Relaxed surfaces of GeAlS (R-3m)

Miller indices refer to the conventional cell with roughly a = 3.8 Å, c = 35.3 Å. A slab's termination, or an adsorbate's site, needn't be the most stable one. Unless it was free, the lattice is the bulk crystal's, which may come from another functional.

A (0001) slab (2 Al, 2 Ge and 2 S atoms), relaxed in r2SCAN:
6
Lattice="3.7638 0 0 -1.8819 3.2596 0 0 0 21.6053" pbc="T T F"
S 0 0 6.96
Al 1.882 1.087 7.891
Ge 1.882 1.087 10.33
Ge 0 2.173 11.275
Al 0 2.173 13.715
S 0 0 14.646
